Relaxed structures: Fm-3m Pd(111) on Fm-3m CaO(100)

5 cells of Pd(111) on 3 of CaO(100), with [1-21] along [001]; the film is strained by +4.4% and +0.4% in the plane and −2.0% along its normal. The learned potential PET-MAD placed the film on the substrate, for up to three pairs of terminations. DFT then relaxed up to 6 Å on each side of the interface, with the rest of the substrate held and the rest of the film rigid, and the same atoms of each slab alone.

The interface (Ca24O24Pd30), relaxed in r2SCAN+rVV10:
78
Lattice="3.3892 3.3892 0 -6.7783 3.3892 0 0 0 43.2" pbc="T T F"
Ca -1.694 1.692 6.513
O -3.39 3.386 6.544
O -0.001 3.386 6.544
Ca -5.083 5.081 6.513
Ca -1.694 5.081 6.513
O -3.39 6.775 6.544
O -1.695 1.694 8.889
O 1.694 1.694 8.889
Ca -3.389 3.388 8.879
Ca 0.001 3.388 8.879
O -1.695 5.084 8.889
Ca -3.389 6.777 8.879
O 0 0 11.271
Ca -1.695 1.695 11.271
Ca 1.695 1.695 11.271
O -3.389 3.389 11.271
O 0 3.389 11.271
Ca -1.695 5.084 11.271
Ca 0 0 13.667
O -1.695 1.695 13.667
O 1.695 1.695 13.667
Ca -3.389 3.389 13.667
Ca 0 3.389 13.667
O -1.695 5.084 13.667
O 0 0 16.064
Ca -1.695 1.695 16.064
Ca 1.695 1.695 16.064
O -3.389 3.389 16.064
O 0 3.389 16.064
Ca -1.695 5.084 16.064
Ca 0 0 18.46
O -1.695 1.695 18.46
O 1.695 1.695 18.46
Ca -3.389 3.389 18.46
Ca 0 3.389 18.46
O -1.695 5.084 18.46
Ca -1.697 1.693 20.831
O -3.404 3.399 20.846
O -0.003 3.388 20.845
O -3.381 6.765 20.847
Ca 1.69 1.694 20.851
Ca -1.696 5.08 20.851
O -1.698 1.693 23.085
Ca -0.028 0.018 23.229
Ca -3.374 3.363 23.226
O -5.069 5.058 23.245
O -1.723 5.102 23.242
Ca -0.006 3.386 23.264
Pd -4.823 4.815 25.488
Pd -1.96 5.349 25.484
Pd -0.724 0.743 25.853
Pd -2.651 2.68 25.853
Pd 0.017 3.422 26.016
Pd -4.323 3.211 27.827
Pd -3.582 5.856 27.825
Pd 0.542 1.817 28.007
Pd -1.584 3.948 28.013
Pd -2.179 1.223 28.1
Pd 1.7 2.999 30.146
Pd -5.802 3.644 30.103
Pd -3.133 4.356 30.109
Pd -1.012 2.369 30.179
Pd -0.389 5.077 30.153
Pd -0.557 0.776 32.315
Pd -2.59 2.809 32.315
Pd 0.121 3.487 32.315
Pd -4.624 4.843 32.315
Pd -1.913 5.52 32.315
Pd -2.102 1.268 34.482
Pd 0.609 1.945 34.482
Pd -4.135 3.301 34.482
Pd -1.424 3.979 34.482
Pd -3.458 6.012 34.482
Pd -0.93 2.438 36.681
Pd 1.781 3.116 36.681
Pd -5.675 3.794 36.681
Pd -2.963 4.471 36.681
Pd -0.252 5.149 36.681

The strained slab of Fm-3m Pd(111) alone (Pd30), relaxed in r2SCAN+rVV10:
30
Lattice="3.3892 3.3892 0 -6.7783 3.3892 0 0 0 24" pbc="T T F"
Pd -0.692 0.672 6.544
Pd -2.726 2.705 6.544
Pd -0.014 3.384 6.542
Pd -4.759 4.739 6.545
Pd -2.048 5.418 6.545
Pd -2.236 1.163 8.744
Pd 0.474 1.84 8.744
Pd -4.27 3.196 8.746
Pd -1.557 3.874 8.745
Pd -3.592 5.907 8.745
Pd -1.069 2.329 10.917
Pd 1.641 3.007 10.916
Pd -5.816 3.684 10.917
Pd -3.103 4.362 10.917
Pd -0.391 5.04 10.918
Pd -0.581 0.782 13.092
Pd -2.615 2.816 13.092
Pd 0.097 3.494 13.092
Pd -4.648 4.849 13.092
Pd -1.937 5.527 13.092
Pd -2.126 1.274 15.258
Pd 0.585 1.952 15.258
Pd -4.16 3.308 15.258
Pd -1.448 3.986 15.258
Pd -3.482 6.019 15.258
Pd -0.954 2.445 17.458
Pd 1.757 3.123 17.458
Pd -5.699 3.8 17.458
Pd -2.988 4.478 17.458
Pd -0.276 5.156 17.458
